Relaxed surfaces of W2BeN4 (R3m)

Miller indices refer to the conventional cell with roughly a = 2.9 Å, c = 26.8 Å. A slab's termination, or an adsorbate's site, needn't be the most stable one. Unless it was free, the lattice is the bulk crystal's, which may come from another functional.

A (0001) slab (2 Be, 8 N and 4 W atoms), relaxed in r2SCAN with the first 6 atoms held:
14
Lattice="2.8824 0 0 -1.4412 2.4963 0 0 0 31.2131" pbc="T T F"
N 0 1.664 12.42
W 1.441 0.832 13.652
N 0 1.664 14.911
N 0 1.664 16.302
W 0 0 17.557
N 0 1.664 18.922
N 0 0 7.473
W 1.441 0.832 8.574
N 0 0 10.022
Be 0 1.664 10.809
Be 1.441 0.832 19.788
N 1.441 0.832 21.359
W 0 0 22.654
N 1.441 0.832 23.735

A (11-20) slab (8 Be, 32 N and 16 W atoms), relaxed in r2SCAN:
56
Lattice="4.9925 0 0 1.6642 8.9316 0 0 0 24.8285" pbc="T T F"
N 5.084 2.583 7.302
N 1.828 8.821 7.273
W 1.453 1.188 7.449
N 4.963 3.898 7.383
W 3.508 5.181 7.538
N 4.932 6.528 7.523
Be 6.355 7.342 7.599
W 4.146 1.226 8.741
Be 4.074 7.363 8.74
N 2.518 0.035 8.769
N 2.54 2.485 8.807
N 2.538 3.872 8.821
W 5.927 5.137 8.78
N 2.479 6.578 8.905
N 4.97 0.017 10.219
W 1.664 1.231 10.243
N 4.98 2.489 10.224
N 5.021 3.888 10.23
W 3.341 5.145 10.275
N 5.015 6.504 10.306
Be 1.648 7.348 10.273
N 2.484 0.005 11.688
W 4.154 1.232 11.682
N 2.497 2.482 11.69
N 2.505 3.876 11.701
W 5.844 5.125 11.694
N 2.505 6.499 11.716
Be 4.207 7.343 11.673
N 4.98 0.005 13.14
W 1.658 1.232 13.147
N 4.993 2.482 13.138
N 5.001 3.876 13.127
W 3.347 5.125 13.135
N 5.001 6.499 13.113
Be 1.711 7.343 13.156
N 2.519 6.504 14.523
N 2.474 0.017 14.609
W 4.16 1.231 14.586
N 2.483 2.489 14.604
N 2.525 3.888 14.598
W 5.837 5.145 14.553
Be 4.145 7.348 14.555
N 4.975 6.578 15.924
N 5.036 2.485 16.021
N 5.034 3.872 16.007
W 3.431 5.137 16.049
N 0.022 0.035 16.06
W 1.649 1.226 16.088
Be 1.578 7.363 16.089
Be 3.858 7.342 17.229
W 1.012 5.181 17.29
N 2.436 6.528 17.305
W 3.95 1.188 17.38
N 2.466 3.898 17.446
N 2.588 2.583 17.526
N 4.324 8.821 17.556

A (10-14) slab (10 Be, 40 N and 20 W atoms), relaxed in r2SCAN with the first 26 atoms held:
70
Lattice="2.8824 0 0 0 19.0633 0 0 0 26.4356" pbc="T T F"
Be 1.441 8.935 11.127
Be 1.441 18.467 11.127
N 0 5.383 11.563
N 0 14.914 11.563
N 0 4.08 12.048
N 0 13.612 12.048
W 0 7.14 12.684
W 0 16.671 12.684
N 0 1.745 12.918
N 0 11.277 12.918
N 1.441 8.71 12.987
N 1.441 18.242 12.987
W 1.441 3.19 13.268
W 1.441 12.722 13.268
Be 0 0.275 13.466
Be 0 9.807 13.466
N 1.441 6.254 13.902
N 1.441 15.786 13.902
N 1.441 4.952 14.387
N 1.441 14.483 14.387
W 1.441 8.011 15.023
W 1.441 17.543 15.023
N 0 0.05 15.326
N 1.441 2.617 15.257
N 0 9.582 15.326
N 1.441 12.148 15.257
N 0 3.135 7.664
N 0 0.297 8.014
W 0 4.998 8.07
Be 0 7.765 8.109
N 0 9.46 8.127
W 0 15.062 8.054
N 1.441 6.738 8.166
Be 0 17.752 8.231
N 1.441 16.62 8.314
W 1.441 1.633 8.479
W 1.441 10.758 8.642
N 1.441 14.079 9.192
N 1.441 4.485 9.39
N 1.441 12.742 9.628
N 1.441 3.208 9.862
W 1.441 6.301 10.344
W 1.441 15.857 10.348
N 1.441 0.888 10.449
N 1.441 10.415 10.54
N 0 7.858 10.722
N 0 17.389 10.751
W 0 11.885 10.889
W 0 2.293 10.958
W 0 4.053 15.643
W 0 13.565 15.619
Be 1.441 1.119 15.836
Be 1.441 10.61 15.874
N 0 7.123 16.154
N 0 16.67 16.228
N 0 5.849 16.652
N 0 15.353 16.681
W 0 8.69 17.43
W 0 18.4 17.387
N 1.441 0.985 17.583
N 1.441 10.428 17.626
Be 0 1.98 17.814
N 0 3.631 17.825
Be 0 11.368 17.85
N 0 13.061 17.822
W 1.441 5.12 17.893
W 1.441 14.511 17.901
N 1.441 7.582 18.283
N 1.441 17.406 18.467
N 1.441 16.159 18.792

A (1 0 -1 10) slab (6 Be, 24 N and 12 W atoms), relaxed in r2SCAN with the first 16 atoms held:
42
Lattice="2.8824 0 0 0 12.207 0 0 0 25.4726" pbc="T T F"
W 0 10.295 10.797
W 0 5.169 11.023
N 1.441 3.7 11.254
N 0 7.225 11.382
N 0 1.356 12.301
Be 1.441 2.553 12.323
N 1.441 9.944 12.261
W 1.441 11.997 12.623
W 1.441 6.871 12.849
N 0 5.402 13.081
N 1.441 8.927 13.209
N 1.441 3.058 14.128
Be 0 4.254 14.15
N 0 11.646 14.088
W 0 1.491 14.45
W 0 8.573 14.676
N 1.441 0.227 7.452
W 0 1.567 7.657
N 0 3.491 7.662
Be 1.441 10.914 8.079
N 0 10.053 8.542
N 1.441 6.67 8.8
W 1.441 8.471 9.025
W 1.441 3.421 9.137
N 0 1.913 9.531
N 1.441 5.543 9.487
Be 0 0.691 10.542
N 0 8.257 10.474
N 1.441 11.861 10.561
N 1.441 7.133 14.893
N 0 10.622 14.996
N 0 4.792 15.871
Be 1.441 5.93 15.939
N 1.441 1.081 15.963
W 1.441 3.172 16.294
W 1.441 10.355 16.436
N 1.441 12.188 16.7
N 0 8.993 16.915
Be 0 7.465 17.473
N 1.441 6.499 17.624
N 0 2.981 17.714
W 0 4.874 17.934
